Relaxed point defects in WSSe (Cm)

Each is one defect in a periodic cell, named by the atoms that it adds and removes. Nearby atoms may have rearranged, and its site needn't be the most stable one. Unless it was free, the lattice is the bulk crystal's, which may come from another functional.

One W vacancy (S40Se40W39, charge -5, atomic moments summing to 0.8 μB), relaxed in r2SCAN+rVV10:
119
Lattice="-12.9883 0 0.0637 -5.2122 8.0922 -11.0757 -5.2122 -8.0922 -11.0757" pbc="T T T"
S -18.54 0.004 -21.354
Se -15.317 0.002 -20.982
W -10.738 -1.678 -19.334
W -17.25 0.004 -19.332
W -10.727 1.688 -19.327
Se -12.513 0.007 -18.669
Se -19.06 -1.617 -18.603
Se -19.059 1.623 -18.6
S -9.359 0 -18.293
S -15.849 -1.618 -18.234
S -15.848 1.622 -18.233
W -11.059 -3.264 -16.569
W -17.558 -1.62 -16.553
W -11.053 0.005 -16.596
W -17.557 1.627 -16.553
W -11.059 3.272 -16.569
S -19.167 -3.243 -15.797
S -12.662 -1.618 -15.846
S -19.165 0.004 -15.798
S -12.664 1.628 -15.846
S -19.165 3.25 -15.799
Se -9.467 -1.619 -15.472
Se -9.466 1.626 -15.47
Se -9.463 -4.868 -15.443
Se -15.97 -3.247 -15.434
Se -15.97 0.002 -15.432
Se -15.969 3.252 -15.433
Se -9.463 4.876 -15.441
W -11.389 -4.866 -13.796
W -17.883 -3.251 -13.765
W -11.386 -1.62 -13.815
W -17.882 0.002 -13.767
W -11.387 1.628 -13.815
W -17.884 3.257 -13.765
W -11.389 4.873 -13.795
Se -13.208 -6.479 -13.068
Se -6.676 -4.896 -13.07
Se -13.194 -3.24 -13.082
Se -6.693 -1.625 -13.097
Se -13.19 0.004 -13.094
Se -6.692 1.631 -13.097
Se -13.195 3.246 -13.083
Se -6.679 4.901 -13.076
Se -13.207 6.484 -13.067
S -9.986 -6.479 -12.696
S -16.515 -4.9 -12.659
S -9.988 -3.24 -12.713
S -16.487 -1.625 -12.666
S -9.99 0.004 -12.721
S -16.488 1.631 -12.667
S -9.989 3.246 -12.711
S -16.518 4.902 -12.654
S -9.985 6.485 -12.694
W -11.707 -6.474 -11.028
W -5.204 -4.81 -10.998
W -11.701 -3.241 -11.039
W -5.206 -1.599 -11.037
W -11.703 0.005 -11.048
W -5.207 1.61 -11.035
W -11.703 3.248 -11.037
W -5.216 4.817 -11.003
W -11.707 6.481 -11.026
S -6.707 -6.464 -10.294
S -13.324 -4.855 -10.293
S -6.823 -3.201 -10.282
S -13.317 -1.617 -10.307
S -6.823 0.005 -10.286
S -13.319 1.625 -10.307
S -6.829 3.206 -10.282
S -13.326 4.863 -10.293
S -6.759 6.443 -10.286
Se -10.101 -4.861 -9.918
Se -10.107 -1.618 -9.931
Se -16.6 0.005 -9.855
Se -10.107 1.624 -9.93
Se -16.594 3.222 -9.85
Se -10.101 4.866 -9.918
Se -16.58 -6.416 -9.823
Se -16.591 -3.209 -9.85
Se -16.62 6.452 -9.847
W -12.036 -4.858 -8.273
W -5.527 -3.207 -8.254
W -12.032 -1.62 -8.286
W -5.533 0.005 -8.257
W -12.033 1.624 -8.286
W -5.531 3.214 -8.257
W -12.037 4.863 -8.276
Se -13.842 -3.238 -7.551
Se -13.839 0.002 -7.563
Se -7.341 -4.823 -7.533
Se -7.341 -1.604 -7.527
Se -7.343 1.61 -7.527
Se -13.842 3.244 -7.55
Se -7.344 4.828 -7.531
S -10.633 -3.237 -7.181
S -4.128 -1.599 -7.152
S -10.635 0.002 -7.189
S -4.129 1.609 -7.153
S -10.633 3.242 -7.181
S -4.119 4.822 -7.156
S -4.113 -4.811 -7.15
W -12.345 -3.227 -5.514
W -5.851 -1.601 -5.482
W -12.351 0.002 -5.522
W -5.852 1.609 -5.483
W -12.347 3.237 -5.513
S -13.975 -1.618 -4.784
S -13.972 1.625 -4.786
S -7.465 -3.219 -4.742
S -7.472 0.003 -4.739
S -7.465 3.226 -4.743
Se -10.74 -1.612 -4.411
Se -4.245 0.004 -4.361
Se -10.743 1.617 -4.411
W -12.672 -1.596 -2.785
W -12.673 1.597 -2.784
W -6.179 0.003 -2.72
Se -1.484 0.003 -2.11
S -11.365 0.002 -1.634

One S vacancy (S39Se40W40, charge -2), relaxed in r2SCAN+rVV10:
119
Lattice="-12.9883 0 0.0637 -5.2122 8.0922 -11.0757 -5.2122 -8.0922 -11.0757" pbc="T T T"
Se -15.199 -0.013 -20.971
W -10.755 -1.622 -19.383
W -10.754 1.615 -19.383
W -17.093 0.029 -19.34
Se -18.973 -1.542 -18.692
Se -18.99 1.564 -18.683
Se -12.56 -0.003 -18.648
S -9.361 -0.005 -18.275
S -15.785 -1.621 -18.224
S -15.773 1.633 -18.209
W -11.079 -3.247 -16.6
W -17.529 -1.613 -16.58
W -11.078 -0.004 -16.597
W -17.531 1.619 -16.577
W -11.075 3.237 -16.602
S -12.69 1.619 -15.85
S -19.16 -3.226 -15.848
S -12.692 -1.627 -15.848
S -19.149 0 -15.84
S -19.16 3.23 -15.845
Se -9.486 -4.863 -15.478
Se -15.955 -3.238 -15.451
Se -9.489 -1.628 -15.478
Se -9.486 1.615 -15.481
Se -9.479 4.852 -15.485
Se -15.951 -0.001 -15.442
Se -15.955 3.24 -15.446
W -11.401 -4.883 -13.814
W -17.883 -3.238 -13.808
W -11.41 -1.633 -13.821
W -17.879 -0.001 -13.8
W -11.407 1.622 -13.824
W -17.881 3.237 -13.806
W -11.396 4.871 -13.821
Se -6.7 -4.856 -13.139
Se -13.208 -3.268 -13.076
Se -6.698 -1.62 -13.139
Se -13.206 -0.004 -13.083
Se -6.698 1.618 -13.139
Se -13.204 3.257 -13.082
Se -6.699 4.852 -13.138
Se -13.207 6.539 -13.059
Se -13.207 -6.557 -13.048
S -9.971 -6.48 -12.715
S -16.486 -4.859 -12.702
S -10.011 -3.257 -12.723
S -16.485 -1.623 -12.699
S -10.012 -0.006 -12.726
S -16.485 1.62 -12.698
S -10.005 3.243 -12.728
S -16.486 4.856 -12.7
S -9.953 6.466 -12.732
W -11.665 -6.669 -11.069
W -11.701 3.257 -11.052
W -11.642 6.637 -11.103
W -18.197 -4.86 -11.024
W -11.706 -3.266 -11.045
W -18.199 -1.623 -11.024
W -11.715 -0.004 -11.038
W -18.199 1.619 -11.023
W -18.198 4.856 -11.022
S -6.824 -6.475 -10.338
S -13.254 -4.988 -10.297
S -6.823 -3.242 -10.34
S -13.319 -1.643 -10.292
S -6.823 -0.003 -10.342
S -13.318 1.64 -10.295
S -6.824 3.237 -10.34
S -13.247 4.981 -10.316
S -6.825 6.469 -10.338
Se -10.11 -4.912 -9.96
Se -10.102 4.896 -9.962
Se -16.605 -6.483 -9.9
Se -16.605 -3.244 -9.904
Se -10.116 -1.637 -9.939
Se -16.607 -0.003 -9.905
Se -10.115 1.628 -9.939
Se -16.607 3.238 -9.901
Se -16.605 6.476 -9.9
W -5.54 -3.244 -8.312
W -12.025 -1.627 -8.274
W -5.538 -0.002 -8.314
W -12.026 1.629 -8.276
W -5.542 3.237 -8.311
W -11.992 4.893 -8.265
W -11.99 -4.89 -8.246
Se -7.349 -4.857 -7.578
Se -13.813 -3.268 -7.557
Se -7.343 -1.622 -7.581
Se -7.345 1.614 -7.58
Se -13.813 3.274 -7.562
Se -7.35 4.85 -7.576
Se -13.828 0.002 -7.546
S -4.145 -4.862 -7.203
S -10.609 -3.236 -7.177
S -4.141 -1.625 -7.213
S -10.63 0.002 -7.18
S -4.142 1.618 -7.211
S -10.614 3.244 -7.182
S -4.148 4.853 -7.2
W -12.333 -3.24 -5.506
W -5.854 -1.619 -5.533
W -12.341 0.002 -5.501
W -5.856 1.611 -5.532
W -12.336 3.243 -5.507
S -7.472 -3.228 -4.771
S -13.951 -1.624 -4.76
S -7.463 -0.005 -4.777
S -13.952 1.625 -4.761
S -7.475 3.217 -4.767
Se -10.749 -1.617 -4.38
Se -4.244 -0.004 -4.431
Se -10.749 1.62 -4.382
W -6.148 -0.01 -2.764
W -12.671 -1.618 -2.727
W -12.671 1.617 -2.729
Se -1.49 -0.001 -2.064
S -11.276 -0.001 -1.623
W -12.992 -0.002 0.052

One W vacancy (S40Se40W39, charge -4), relaxed in r2SCAN+rVV10:
119
Lattice="-12.9883 0 0.0637 -5.2122 8.0922 -11.0757 -5.2122 -8.0922 -11.0757" pbc="T T T"
S -18.536 0.007 -21.354
Se -15.319 0.005 -20.984
W -10.74 -1.677 -19.342
W -17.248 0.006 -19.331
W -10.722 1.689 -19.338
Se -12.516 0.01 -18.672
Se -19.058 -1.612 -18.603
Se -19.056 1.626 -18.6
S -9.36 0 -18.294
S -15.847 -1.615 -18.235
S -15.846 1.625 -18.233
W -11.064 -3.262 -16.56
W -17.557 -1.617 -16.556
W -11.056 0.007 -16.597
W -17.556 1.63 -16.554
W -11.062 3.271 -16.563
S -19.168 -3.237 -15.8
S -12.667 -1.615 -15.845
S -19.165 0.007 -15.802
S -12.668 1.628 -15.847
S -19.168 3.25 -15.801
Se -9.469 -1.616 -15.472
Se -9.468 1.627 -15.471
Se -9.465 -4.868 -15.443
Se -15.97 -3.242 -15.436
Se -15.969 0.005 -15.435
Se -15.969 3.255 -15.434
Se -9.466 4.877 -15.442
W -11.39 -4.863 -13.798
W -17.885 -3.246 -13.769
W -11.388 -1.617 -13.816
W -17.883 0.006 -13.771
W -11.389 1.628 -13.818
W -17.886 3.26 -13.769
W -11.392 4.874 -13.798
Se -13.206 -6.476 -13.069
Se -6.678 -4.892 -13.069
Se -13.195 -3.237 -13.083
Se -6.695 -1.621 -13.104
Se -13.193 0.006 -13.094
Se -6.695 1.634 -13.104
Se -13.197 3.247 -13.084
Se -6.681 4.906 -13.075
Se -13.207 6.487 -13.069
S -9.987 -6.476 -12.699
S -16.519 -4.901 -12.664
S -9.988 -3.236 -12.714
S -16.486 -1.621 -12.673
S -9.99 0.006 -12.723
S -16.487 1.634 -12.673
S -9.991 3.247 -12.714
S -16.523 4.913 -12.657
S -9.988 6.486 -12.698
W -11.707 -6.471 -11.029
W -5.201 -4.812 -10.994
W -11.7 -3.237 -11.04
W -5.206 -1.59 -11.047
W -11.703 0.007 -11.05
W -5.207 1.604 -11.045
W -11.704 3.249 -11.041
W -5.218 4.826 -10.995
W -11.707 6.482 -11.028
S -6.683 -6.455 -10.292
S -13.321 -4.852 -10.294
S -6.816 -3.193 -10.288
S -13.317 -1.615 -10.309
S -6.826 0.006 -10.292
S -13.319 1.627 -10.309
S -6.823 3.2 -10.285
S -13.325 4.865 -10.295
S -6.758 6.426 -10.276
Se -10.1 -4.858 -9.92
Se -16.593 -3.196 -9.855
Se -10.107 -1.615 -9.933
Se -16.599 0.007 -9.86
Se -10.109 1.626 -9.933
Se -16.6 3.213 -9.855
Se -10.103 4.866 -9.921
Se -16.562 -6.382 -9.806
Se -16.623 6.435 -9.834
W -12.033 -4.856 -8.276
W -5.527 -3.199 -8.257
W -12.033 -1.616 -8.29
W -5.535 0.006 -8.262
W -12.033 1.628 -8.29
W -5.533 3.209 -8.256
W -12.037 4.868 -8.277
Se -13.84 -3.238 -7.556
Se -13.841 0.005 -7.572
Se -13.842 3.249 -7.556
Se -7.334 -4.819 -7.532
Se -7.344 -1.601 -7.532
Se -7.346 1.609 -7.53
Se -7.342 4.825 -7.523
S -10.632 -3.235 -7.185
S -4.128 -1.595 -7.155
S -10.634 0.006 -7.195
S -4.13 1.607 -7.155
S -10.633 3.247 -7.186
S -4.129 4.82 -7.151
S -4.121 -4.804 -7.147
W -12.346 -3.233 -5.517
W -5.853 -1.601 -5.487
W -12.354 0.006 -5.534
W -5.855 1.612 -5.486
W -12.346 3.248 -5.52
S -13.972 -1.62 -4.8
S -13.971 1.635 -4.802
S -7.469 -3.217 -4.744
S -7.474 0.005 -4.742
S -7.469 3.226 -4.741
Se -10.749 -1.61 -4.418
Se -4.251 0.005 -4.368
Se -10.751 1.623 -4.42
W -12.684 -1.58 -2.789
W -12.683 1.593 -2.79
W -6.179 0.005 -2.723
Se -1.506 0.008 -2.16
S -11.4 0.009 -1.642
